Relaxed structures: Pnma GdScO3(100) on F-43m GaP(110)

1 cell of GdScO3(100) on 2 of GaP(110), with [001] along [001]; the film is strained by −0.3% and −2.8% in the plane and +1.2% along its normal. The learned potential PET-MAD placed the film on the substrate, for up to three pairs of terminations. DFT then relaxed up to 6 Å on each side of the interface, with the rest of the substrate held and the rest of the film rigid, and the same atoms of each slab alone.

The interface (20 Ga, 14 Gd, 42 O, 20 P and 14 Sc atoms), relaxed in r2SCAN+rVV10:
110
Lattice="0 5.4344 0 -7.6854 0 0 0 0 51.84" pbc="T T F"
P -3.849 1.202 6.812
P -0.006 1.202 6.812
Ga -5.77 2.338 7.412
Ga -1.927 2.338 7.412
Ga -3.843 0.001 8.861
Ga -0.001 0.001 8.861
P -5.766 4.078 8.947
P -1.924 4.078 8.947
P -3.843 1.336 10.838
P -0.001 1.336 10.838
Ga -5.763 2.704 10.876
Ga -1.92 2.704 10.876
Ga -3.843 0 12.774
Ga 0 0 12.774
P -5.764 4.076 12.774
P -1.921 4.076 12.774
P -3.843 1.359 14.696
P 0 1.359 14.696
Ga -5.764 2.717 14.696
Ga -1.921 2.717 14.696
Ga -3.843 0 16.617
Ga 0 0 16.617
P -5.764 4.076 16.617
P -1.921 4.076 16.617
P -3.843 1.359 18.539
P 0 1.359 18.539
Ga -5.764 2.717 18.539
Ga -1.921 2.717 18.539
P -1.919 4.086 20.44
P -5.762 4.06 20.48
Ga -7.673 5.433 20.463
Ga -3.852 5.432 20.462
Ga -1.918 2.718 22.341
P -7.684 1.361 22.389
P -3.838 1.363 22.385
Ga -5.761 2.716 22.427
Ga -3.73 5.338 24.215
Ga -0.097 5.334 24.22
P -1.919 3.877 24.333
P -5.758 4.004 24.418
O -3.617 0.746 25.943
O -0.185 0.745 25.947
Gd -5.74 5.413 26.839
Sc -3.746 2.584 26.88
Sc -0.041 2.582 26.887
O -5.736 2.104 27.223
O -1.893 3.174 27.216
Gd -1.899 5.376 27.343
O -7.2 4.239 28.075
O -4.27 4.244 28.07
O -3.405 1.519 28.657
O -0.383 1.514 28.658
Gd -5.733 2.709 29.417
O -1.895 4.705 29.566
Sc -7.664 5.311 29.847
Sc -3.809 5.316 29.847
O -5.737 0.554 30.068
Gd -1.891 2.534 30.093
O -7.176 3.622 30.93
O -4.296 3.633 30.935
O -3.314 0.935 31.572
O -0.477 0.908 31.576
Gd -5.736 5.236 32.307
O -1.884 3.323 32.384
Sc -7.657 2.612 32.698
Sc -3.815 2.611 32.698
O -5.747 1.903 33.012
Gd -1.892 5.421 33.085
O -7.152 4.319 33.816
O -4.315 4.288 33.821
O -3.309 1.601 34.483
O -0.473 1.573 34.479
Gd -5.735 2.707 35.215
O -1.903 4.622 35.288
Sc -7.656 5.331 35.6
Sc -3.814 5.331 35.601
O -5.726 0.606 35.915
Gd -1.894 2.519 35.99
O -4.32 3.624 36.722
O -7.153 3.656 36.729
O -3.314 0.935 37.381
O -0.477 0.908 37.385
Gd -5.736 5.236 38.117
O -1.884 3.323 38.193
Sc -7.657 2.612 38.507
Sc -3.815 2.611 38.507
O -5.747 1.903 38.821
Gd -1.892 5.421 38.894
O -7.152 4.319 39.626
O -4.315 4.288 39.63
O -3.307 1.567 40.244
O -0.48 1.579 40.249
Gd -5.737 2.716 40.98
O -1.893 4.645 41.135
Sc -7.637 5.368 41.396
Sc -3.835 5.363 41.396
O -5.736 0.638 41.76
Gd -1.896 2.479 41.777
O -7.171 3.631 42.438
O -4.3 3.627 42.439
O -3.31 1.026 43.102
O -0.479 1.027 43.102
O -1.893 3.122 44.04
Gd -5.736 5.407 44.029
Sc -7.537 2.787 44.201
Sc -3.934 2.787 44.204
Gd -1.894 5.246 44.403
O -5.735 2.012 44.679
O -7.515 4.595 45.071
O -3.959 4.592 45.075

The strained slab of Pnma GdScO3(100) alone (14 Gd, 42 O and 14 Sc atoms), relaxed in r2SCAN+rVV10:
70
Lattice="0 5.4344 0 -7.6854 0 0 0 0 32" pbc="T T F"
O -3.654 0.648 6.466
O -0.118 0.647 6.465
O -1.886 3.202 6.889
Gd -5.729 5.4 7.112
Sc -3.686 2.438 7.349
Sc -0.087 2.437 7.35
O -5.729 2.135 7.462
Gd -1.886 5.263 7.568
O -7.17 4.19 8.464
O -4.288 4.192 8.465
O -3.35 1.573 9.119
O -0.426 1.569 9.118
Gd -5.727 2.722 9.785
O -1.888 4.602 9.851
Sc -7.667 5.276 10.188
Sc -3.792 5.28 10.188
O -5.73 0.537 10.419
Gd -1.885 2.49 10.609
O -7.165 3.619 11.335
O -4.293 3.63 11.339
O -3.307 0.916 11.97
O -0.471 0.889 11.974
Gd -5.73 5.217 12.706
O -1.878 3.304 12.782
Sc -7.651 2.594 13.096
Sc -3.809 2.592 13.096
O -5.741 1.885 13.41
Gd -1.886 5.402 13.483
O -7.145 4.3 14.214
O -4.308 4.269 14.22
O -3.303 1.582 14.881
O -0.466 1.554 14.877
Gd -5.729 2.688 15.614
O -1.897 4.603 15.687
Sc -7.649 5.312 15.999
Sc -3.808 5.312 16
O -5.719 0.587 16.313
Gd -1.888 2.5 16.389
O -7.147 3.637 17.128
O -4.313 3.605 17.121
O -3.307 0.916 17.78
O -0.471 0.889 17.784
Gd -5.73 5.217 18.515
O -1.878 3.304 18.592
Sc -7.651 2.594 18.906
Sc -3.809 2.592 18.906
O -5.741 1.885 19.22
Gd -1.886 5.402 19.293
O -7.145 4.3 20.024
O -4.308 4.269 20.029
O -3.301 1.548 20.643
O -0.473 1.56 20.647
Gd -5.731 2.697 21.378
O -1.886 4.626 21.533
Sc -7.63 5.349 21.794
Sc -3.829 5.344 21.794
O -5.729 0.619 22.159
Gd -1.889 2.46 22.176
O -7.164 3.612 22.837
O -4.294 3.608 22.838
O -3.303 1.007 23.5
O -0.473 1.008 23.5
O -1.886 3.103 24.439
Gd -5.729 5.388 24.427
Sc -7.53 2.768 24.6
Sc -3.927 2.768 24.602
Gd -1.888 5.227 24.802
O -5.729 1.993 25.078
O -7.509 4.576 25.47
O -3.953 4.573 25.474
